Relaxed crystal structures

BiICl4 (C2/c), relaxed in r2SCAN+D4:
{"group": "C2/c", "cell": {"a": 6.091, "b": 19.989, "c": 6.691, "beta": 93.32}, "sites": [["Bi", "4e", 0, 0.0611, 0.25], ["I", "4e", 0, 0.6645, 0.25], ["Cl", "8f", 0.2522, 0.0316, 0.5963], ["Cl", "8f", 0.166, 0.1611, -0.0022]]}

BiTeI (P3m1), relaxed in r2SCAN+D4:
{"group": "P3m1", "cell": {"a": 4.373, "c": 7.075}, "sites": [["Bi", "1a", 0, 0, 0], ["Te", "1c", "2/3", "1/3", 0.7605], ["I", "1b", "1/3", "2/3", 0.2963]]}

AgBiI4 (P2/c), relaxed in r2SCAN+D4:
{"group": "P2/c", "cell": {"a": 7.421, "b": 8.767, "c": 7.527, "beta": 108.96}, "sites": [["Bi", "2e", 0, 0.1386, 0.25], ["Ag", "2e", 0, 0.6169, 0.25], ["I", "4g", 0.2565, 0.1283, -0.0019], ["I", "4g", 0.2511, 0.625, -0.0002]]}

BiOI (R-3m), relaxed in r2SCAN+D4:
{"group": "R-3m", "cell": {"a": 4.052, "c": 32.56}, "sites": [["Bi", "6c", 0, 0, 0.3785], ["O", "6c", 0, 0, 0.3079], ["I", "6c", 0, 0, 0.1129]]}

BiGeSe2I (R3m), relaxed in r2SCAN+D4:
{"group": "R3m", "cell": {"a": 4.128, "c": 30.27}, "sites": [["Se", "3a", 0, 0, 0], ["Ge", "3a", 0, 0, 0.3832], ["I", "3a", 0, 0, 0.7769], ["Bi", "3a", 0, 0, 0.6012], ["Se", "3a", 0, 0, 0.2168]]}

BiGeTeSeI (R3m), relaxed in r2SCAN+D4:
{"group": "R3m", "cell": {"a": 4.216, "c": 31.025}, "sites": [["Se", "3a", 0, 0, 0], ["Ge", "3a", 0, 0, 0.3802], ["I", "3a", 0, 0, 0.7718], ["Bi", "3a", 0, 0, 0.6037], ["Te", "3a", 0, 0, 0.213]]}

BiGeTe2I (R3m), relaxed in r2SCAN+D4:
{"group": "R3m", "cell": {"a": 4.313, "c": 31.587}, "sites": [["Te", "3a", 0, 0, 0], ["Ge", "3a", 0, 0, 0.3842], ["I", "3a", 0, 0, 0.7737], ["Bi", "3a", 0, 0, 0.5984], ["Te", "3a", 0, 0, 0.2103]]}

Bi3O2S2I (I4mm), relaxed in r2SCAN+D4:
{"group": "I4mm", "cell": {"a": 3.957, "c": 23.464}, "sites": [["O", "4b", 0, 0.5, 0], ["Bi", "2a", 0, 0, 0.9502], ["I", "2a", 0, 0, 0.3659], ["Bi", "2a", 0, 0, 0.5562], ["S", "2a", 0, 0, 0.1085], ["Bi", "2a", 0, 0, 0.2169], ["S", "2a", 0, 0, 0.724]]}

Bi3O2S2I (P4mm), relaxed in r2SCAN+D4:
{"group": "P4mm", "cell": {"a": 3.963, "c": 11.859}, "sites": [["O", "2c", 0.5, 0, 0], ["Bi", "1a", 0, 0, 0.9004], ["I", "1b", 0.5, 0.5, 0.7342], ["Bi", "1b", 0.5, 0.5, 0.1098], ["S", "1a", 0, 0, 0.2136], ["Bi", "1a", 0, 0, 0.4245], ["S", "1b", 0.5, 0.5, 0.4091]]}

Bi3O2S2I (P4nc), relaxed in r2SCAN+D4:
{"group": "P4nc", "cell": {"a": 8.862, "c": 23.306}, "sites": [["O", "4b", 0, 0.5, 0], ["O", "8c", 0.1012, 0.2009, 0.0001], ["O", "8c", 0.4001, 0.3, -0.0001], ["Bi", "2a", 0, 0, 0.9496], ["Bi", "8c", 0.1984, 0.3998, 0.9501], ["I", "2a", 0, 0, 0.3627], ["I", "8c", 0.2985, 0.0969, 0.8648], ["Bi", "2a", 0, 0, 0.5558], ["Bi", "8c", 0.299, 0.1016, 0.0568], ["S", "2a", 0, 0, 0.1055], ["S", "8c", 0.2031, 0.4006, 0.1093], ["Bi", "2a", 0, 0, 0.2144], ["Bi", "8c", 0.2005, 0.4004, 0.2174], ["S", "2a", 0, 0, 0.7242], ["S", "8c", 0.2995, 0.0989, 0.2093]]}

Bi3O2SeSI (P4nc), relaxed in r2SCAN+rVV10:
{"group": "P4nc", "cell": {"a": 8.971, "c": 23.863}, "sites": [["O", "4b", 0, 0.5, 0], ["O", "8c", 0.1016, 0.2011, 0.0004], ["O", "8c", 0.3999, 0.2994, -0.0003], ["Bi", "2a", 0, 0, 0.9506], ["Bi", "8c", 0.1986, 0.4001, 0.9509], ["I", "2a", 0, 0, 0.3671], ["I", "8c", 0.2977, 0.0945, 0.8719], ["Bi", "2a", 0, 0, 0.553], ["Bi", "8c", 0.299, 0.1022, 0.0532], ["S", "2a", 0, 0, 0.1033], ["S", "8c", 0.205, 0.401, 0.106], ["Bi", "2a", 0, 0, 0.2092], ["Bi", "8c", 0.2024, 0.4007, 0.2113], ["Se", "2a", 0, 0, 0.7369], ["Se", "8c", 0.2994, 0.0979, 0.2222]]}

BiCuSI2 (P3m1), relaxed in r2SCAN+rVV10:
{"group": "P3m1", "cell": {"a": 4.185, "c": 10.007}, "sites": [["S", "1a", 0, 0, 0], ["Cu", "1a", 0, 0, 0.2213], ["I", "1b", "1/3", "2/3", 0.3175], ["Bi", "1b", "1/3", "2/3", 0.865], ["I", "1c", "2/3", "1/3", 0.6521]]}

LiBiSI2 (P3m1), relaxed in r2SCAN+D4:
{"group": "P3m1", "cell": {"a": 4.297, "c": 10.087}, "sites": [["S", "1a", 0, 0, 0], ["Li", "1a", 0, 0, 0.2478], ["I", "1b", "1/3", "2/3", 0.3368], ["Bi", "1b", "1/3", "2/3", 0.877], ["I", "1c", "2/3", "1/3", 0.6727]]}

LiBiTeI2 (P3m1), relaxed in r2SCAN+rVV10:
{"group": "P3m1", "cell": {"a": 4.437, "c": 10.671}, "sites": [["Te", "1a", 0, 0, 0], ["Li", "1a", 0, 0, 0.2799], ["I", "1b", "1/3", "2/3", 0.3398], ["Bi", "1b", "1/3", "2/3", 0.8439], ["I", "1c", "2/3", "1/3", 0.6564]]}

LiBiSeI2 (P3m1), relaxed in r2SCAN+D4:
{"group": "P3m1", "cell": {"a": 4.343, "c": 10.391}, "sites": [["Se", "1a", 0, 0, 0], ["Li", "1a", 0, 0, 0.2589], ["I", "1b", "1/3", "2/3", 0.3377], ["Bi", "1b", "1/3", "2/3", 0.8633], ["I", "1c", "2/3", "1/3", 0.6665]]}

LiBiSeI2 (P3c1), relaxed in r2SCAN+rVV10:
{"group": "P3c1", "cell": {"a": 11.442, "c": 21.177}, "sites": [["Se", "2a", 0, 0, 0], ["Se", "6d", 0.2902, 0.8599, -0.0004], ["Se", "6d", 0.7146, 0.1448, -0.0005], ["Li", "2a", 0, 0, 0.1258], ["Li", "6d", 0.2974, 0.8599, 0.1261], ["Li", "6d", 0.7113, 0.1432, 0.1269], ["I", "2b", "1/3", "2/3", 0.173], ["I", "6d", 0.1895, 0.2436, 0.1571], ["I", "6d", 0.4765, 0.0988, 0.1698], ["Bi", "2b", "1/3", "2/3", 0.9315], ["Bi", "6d", 0.1902, 0.2386, 0.9337], ["Bi", "6d", 0.4779, 0.0962, 0.9311], ["I", "2c", "2/3", "1/3", 0.8329], ["I", "6d", 0.8132, 0.763, 0.8362], ["I", "6d", 0.5248, 0.9026, 0.8351]]}

LiBiSeI2 (P3c1), relaxed in r2SCAN+D4:
{"group": "P3c1", "cell": {"a": 11.484, "c": 21.332}, "sites": [["Se", "2a", 0, 0, 0], ["Se", "6d", 0.2898, 0.8594, -0.0003], ["Se", "6d", 0.7145, 0.1448, -0.0004], ["Li", "2a", 0, 0, 0.1257], ["Li", "6d", 0.2956, 0.8593, 0.1263], ["Li", "6d", 0.7119, 0.1437, 0.127], ["I", "2b", "1/3", "2/3", 0.1714], ["I", "6d", 0.1898, 0.2427, 0.1568], ["I", "6d", 0.4765, 0.098, 0.1684], ["Bi", "2b", "1/3", "2/3", 0.9324], ["Bi", "6d", 0.1903, 0.2386, 0.9345], ["Bi", "6d", 0.4778, 0.0961, 0.9322], ["I", "2c", "2/3", "1/3", 0.8348], ["I", "6d", 0.8128, 0.7631, 0.8379], ["I", "6d", 0.5249, 0.9031, 0.8367]]}

BiGeSe2I (C2/m), relaxed in r2SCAN+D4:
{"group": "C2/m", "cell": {"a": 13.46, "b": 4.138, "c": 10.476, "beta": 89.45}, "sites": [["Ge", "2a", 0, 0, 0], ["Ge", "2c", 0, 0, 0.5], ["Se", "4i", 0.0763, 0, 0.2466], ["Se", "4i", 0.6394, 0, 0.9411], ["Bi", "4i", 0.7122, 0, 0.1849], ["I", "4i", 0.6415, 0, 0.5823]]}

BiGeSe2I (C2/m), relaxed in r2SCAN+D4:
{"group": "C2/m", "cell": {"a": 13.88, "b": 4.179, "c": 10.514, "beta": 87.78}, "sites": [["Bi", "2a", 0, 0, 0], ["Bi", "2c", 0, 0, 0.5], ["Se", "4i", 0.0912, 0, 0.2444], ["Se", "4i", 0.6464, 0, 0.9489], ["Ge", "4i", 0.7052, 0, 0.1736], ["I", "4i", 0.6451, 0, 0.5876]]}

BiGeSe2I (P63mc), relaxed in r2SCAN+D4:
{"group": "P6_3mc", "cell": {"a": 4.127, "c": 20.21}, "sites": [["Se", "2b", "1/3", "2/3", 0.5], ["Ge", "2a", 0, 0, 0.0747], ["I", "2b", "1/3", "2/3", 0.1652], ["Bi", "2b", "1/3", "2/3", 0.9019], ["Se", "2a", 0, 0, 0.8252]]}
